Relaxed crystal structures

Lu3Rh3As2 (P-62m), relaxed in r2SCAN:
{"group": "P-62m", "cell": {"a": 6.589, "c": 3.93}, "sites": [["Lu", "3f", 0.3508, 0, 0], ["Rh", "3g", 0.7656, 0, 0.5], ["As", "2d", "1/3", "2/3", 0.5]]}

KRh2As2 (I4/mmm), relaxed in r2SCAN:
{"group": "I4/mmm", "cell": {"a": 3.998, "c": 13.416}, "sites": [["K", "2a", 0, 0, 0], ["Rh", "4d", 0, 0.5, 0.25], ["As", "4e", 0, 0, 0.3524]]}

CaRhAs (Pnma), relaxed in r2SCAN:
{"group": "Pnma", "cell": {"a": 6.996, "b": 4.252, "c": 7.557}, "sites": [["Ca", "4c", 0.009, 0.25, 0.6873], ["Rh", "4c", 0.1413, 0.25, 0.0623], ["As", "4c", 0.2893, 0.25, 0.3911]]}

SrRhAs (P213), relaxed in r2SCAN:
{"group": "P2_13", "cell": {"a": 6.529}, "sites": [["Sr", "4a", 0.1244, 0.1244, 0.1244], ["Rh", "4a", 0.4115, 0.4115, 0.4115], ["As", "4a", 0.8333, 0.8333, 0.8333]]}

Na2RhAs (Cmcm), relaxed in r2SCAN:
{"group": "Cmcm", "cell": {"a": 8.814, "b": 7.241, "c": 5.287}, "sites": [["Na", "8g", 0.3225, 0.1491, 0.25], ["Rh", "4a", 0, 0, 0], ["As", "4c", 0, 0.2803, 0.25]]}

Na2RhAs (Cmcm), no spin, relaxed in r2SCAN:
{"group": "Cmcm", "cell": {"a": 8.788, "b": 6.898, "c": 5.598}, "sites": [["Na", "8g", 0.3239, 0.1574, 0.25], ["Rh", "4a", 0, 0, 0], ["As", "4c", 0, 0.275, 0.25]]}

CaRhAs (P213), relaxed in r2SCAN:
{"group": "P2_13", "cell": {"a": 6.363}, "sites": [["Ca", "4a", 0.112, 0.112, 0.112], ["Rh", "4a", 0.4204, 0.4204, 0.4204], ["As", "4a", 0.8212, 0.8212, 0.8212]]}

NaRhAs (P213), relaxed in r2SCAN:
{"group": "P2_13", "cell": {"a": 6.401}, "sites": [["Na", "4a", 0.1245, 0.1245, 0.1245], ["Rh", "4a", 0.4013, 0.4013, 0.4013], ["As", "4a", 0.8292, 0.8292, 0.8292]]}

CaRhAs (I41md), relaxed in r2SCAN:
{"group": "I4_1md", "cell": {"a": 4.251, "c": 13.855}, "sites": [["Ca", "4a", 0, 0, 0], ["Rh", "4a", 0, 0, 0.5878], ["As", "4a", 0, 0, 0.417]]}

LaRh2As2 (P4/nmm), relaxed in r2SCAN:
{"group": "P4/nmm", "origin": 2, "cell": {"a": 4.348, "c": 9.859}, "sites": [["La", "2c", 0.25, 0.25, 0.2447], ["Rh", "2b", 0.75, 0.25, 0.5], ["Rh", "2c", 0.25, 0.25, 0.8844], ["As", "2a", 0.75, 0.25, 0], ["As", "2c", 0.25, 0.25, 0.6338]]}

Sr3Rh4As4 (R3), relaxed in r2SCAN:
{"group": "R3", "cell": {"a": 9.076, "c": 11.522}, "sites": [["Sr", "9b", 0.0704, 0.6595, 0.2919], ["Rh", "3a", 0, 0, 0.4108], ["Rh", "9b", 0.8972, 0.2912, 0.1995], ["As", "3a", 0, 0, 0.834], ["As", "9b", 0.6128, 0.7184, 0.0552]]}

Mg4Rh7As6 (Im-3m), relaxed in r2SCAN:
{"group": "Im-3m", "cell": {"a": 8.085}, "sites": [["Mg", "8c", 0.25, 0.25, 0.25], ["Rh", "2a", 0, 0, 0], ["Rh", "12d", 0.25, 0, 0.5], ["As", "12e", 0.3149, 0, 0]]}
